Relaxed surfaces of CsLiMoO4 (F-43m)

Miller indices refer to the conventional cell with roughly a = 8.4 Å. A slab's termination, or an adsorbate's site, needn't be the most stable one. Unless it was free, the lattice is the bulk crystal's, which may come from another functional.

A (110) slab (4 Cs, 4 Li, 4 Mo and 16 O atoms), relaxed in r2SCAN with the first 12 atoms held:
28
Lattice="5.9497 0 0 0 8.4142 0 0 0 28.1841" pbc="T T F"
Cs 2.975 0 12.605
Mo 2.975 4.207 12.605
O 1.535 5.225 12.605
O 4.415 5.225 12.605
Li 0 6.311 12.605
O 2.975 3.189 14.044
O 0 7.396 14.14
Mo 0 0 15.579
O 1.44 1.018 15.579
O 4.51 1.018 15.579
Li 2.975 2.104 15.579
Cs 0 4.207 15.579
O 0 7.111 8.518
O 1.422 1.034 9.574
O 4.528 1.034 9.574
Mo 0 8.394 9.692
Li 2.975 1.896 9.776
Cs 0 4.316 9.826
O 2.975 3.236 11.117
O 0 7.613 11.287
O 2.975 3.406 16.897
O 0 7.443 17.067
Cs 2.975 0.109 18.358
Li 0 6.103 18.408
Mo 2.975 4.186 18.492
O 1.553 5.241 18.61
O 4.397 5.241 18.61
O 2.975 2.904 19.666

A (111) slab (6 Cs, 6 Li, 6 Mo and 24 O atoms), relaxed in r2SCAN with the first 16 atoms held:
42
Lattice="5.9497 0 0 0 10.3053 0 0 0 30.9538" pbc="T T F"
Cs 2.975 1.718 13.048
Cs 0 6.87 13.048
Li 0 0 14.262
Li 2.975 5.153 14.262
O 0 1.773 14.889
O 1.44 4.266 14.889
O 4.51 4.266 14.889
O 2.975 6.925 14.889
O 1.535 9.419 14.889
O 4.415 9.419 14.889
Mo 0 3.435 15.477
Mo 2.975 8.588 15.477
O 0 3.435 17.24
O 2.975 8.588 17.24
Cs 0 0 17.906
Cs 2.975 5.153 17.906
Cs 0 3.15 8.733
Li 0 6.718 9.548
O 1.508 5.658 9.622
O 4.441 5.658 9.622
Li 2.975 1.418 9.699
O 1.394 0.626 9.795
O 4.556 0.626 9.795
O 2.975 3.243 9.911
O 0 8.391 10.208
Mo 2.975 4.976 10.34
Mo 0 10.121 10.531
O 2.975 5.163 12.072
O 0 0.082 12.253
O 0 5.639 18.884
Li 0 3.781 19.093
Li 2.975 8.873 19.381
O 2.975 0.482 19.461
O 1.537 2.976 19.792
O 4.413 2.976 19.792
O 1.415 7.978 19.756
O 4.535 7.978 19.756
Mo 0 6.972 20.074
Mo 2.975 2.055 20.282
O 0 6.272 21.676
O 2.975 1.945 22.021
Cs 0 3.443 22.465

A (100) slab (8 Cs, 8 Li, 8 Mo and 32 O atoms), relaxed in r2SCAN with the first 30 atoms held:
56
Lattice="8.4142 0 0 0 8.4142 0 0 0 33.2084" pbc="T T F"
Li 2.104 2.104 12.397
Li 6.311 6.311 12.397
O 3.189 1.018 13.483
O 1.018 3.189 13.483
O 7.396 5.225 13.483
O 5.225 7.396 13.483
Cs 0 0 14.501
Mo 4.207 0 14.501
Mo 0 4.207 14.501
Cs 4.207 4.207 14.501
O 5.225 1.018 15.519
O 7.396 3.189 15.519
O 1.018 5.225 15.519
O 3.189 7.396 15.519
Li 6.311 2.104 16.604
Li 2.104 6.311 16.604
O 7.396 1.018 17.69
O 5.225 3.189 17.69
O 3.189 5.225 17.69
O 1.018 7.396 17.69
Mo 0 0 18.708
Cs 4.207 0 18.708
Cs 0 4.207 18.708
Mo 4.207 4.207 18.708
O 1.018 1.018 19.726
O 3.189 3.189 19.726
O 5.225 5.225 19.726
O 7.396 7.396 19.726
Li 2.104 2.104 20.811
Li 6.311 6.311 20.811
Li 6.311 2.104 8.361
O 7.446 0.968 9.061
O 5.175 3.239 9.061
O 3.152 5.263 9.525
O 1.056 7.359 9.525
Mo 8.365 0.049 10.287
Mo 4.256 4.158 10.287
Cs 0.291 4.498 10.504
Cs 3.916 8.124 10.504
O 0.902 1.137 11.31
O 3.305 3.07 11.31
O 5.344 5.109 11.31
O 7.278 7.512 11.31
O 3.07 0.902 21.899
O 1.137 3.305 21.899
O 7.512 5.344 21.899
O 5.109 7.278 21.899
Cs 8.124 0.291 22.705
Cs 4.498 3.916 22.705
Mo 0.049 4.256 22.921
Mo 4.158 8.365 22.921
O 5.263 1.056 23.683
O 7.359 3.152 23.683
O 0.968 5.175 24.147
O 3.239 7.446 24.147
Li 2.104 6.311 24.847

A (210) slab (6 Cs, 6 Li, 6 Mo and 24 O atoms), relaxed in r2SCAN with the first 15 atoms held:
42
Lattice="8.4142 0 0 -4.2071 9.4074 0 0 0 28.519" pbc="T T F"
Li 2.104 8.467 12.378
O 1.018 2.337 12.803
O 3.189 7.01 12.864
Cs 0 5.644 13.319
Mo 4.207 5.644 13.319
O 3.189 4.279 13.774
O 1.018 8.952 13.834
Li 2.104 2.822 14.26
O 3.189 1.366 14.745
O 5.225 6.1 14.685
Cs 0 0 15.2
Mo 4.207 0 15.2
O 1.018 3.308 15.716
O -1.018 8.042 15.656
Li -2.104 6.585 16.141
O 1.597 7.106 8.789
O -0.669 8.892 9.038
Cs 4.614 7.95 9.252
Mo 0.146 7.48 9.683
O -1.051 6.145 9.77
O 0.929 1.413 10.109
Li -1.908 4.778 10.585
Cs 3.9 1.559 11.124
O -1.183 3.177 11.094
O 0.616 7.901 11.358
Mo -0.059 1.861 11.471
O 7.444 0.44 11.994
O 5.234 5.214 11.957
O 5.184 0.452 16.636
Cs 4.374 3.797 16.608
O -0.965 5.125 16.734
Mo 0.048 3.732 17.114
O -1.002 2.368 17.515
O 5.089 7.008 17.526
Li 6.566 0.749 17.856
O 1.114 4.164 18.478
Cs -0.195 7.574 18.636
O 3.01 8.648 18.697
Mo 4.273 7.434 19.035
Li 2.28 4.718 19.701
O 3.52 5.963 19.721
O -2.905 8.054 20.084
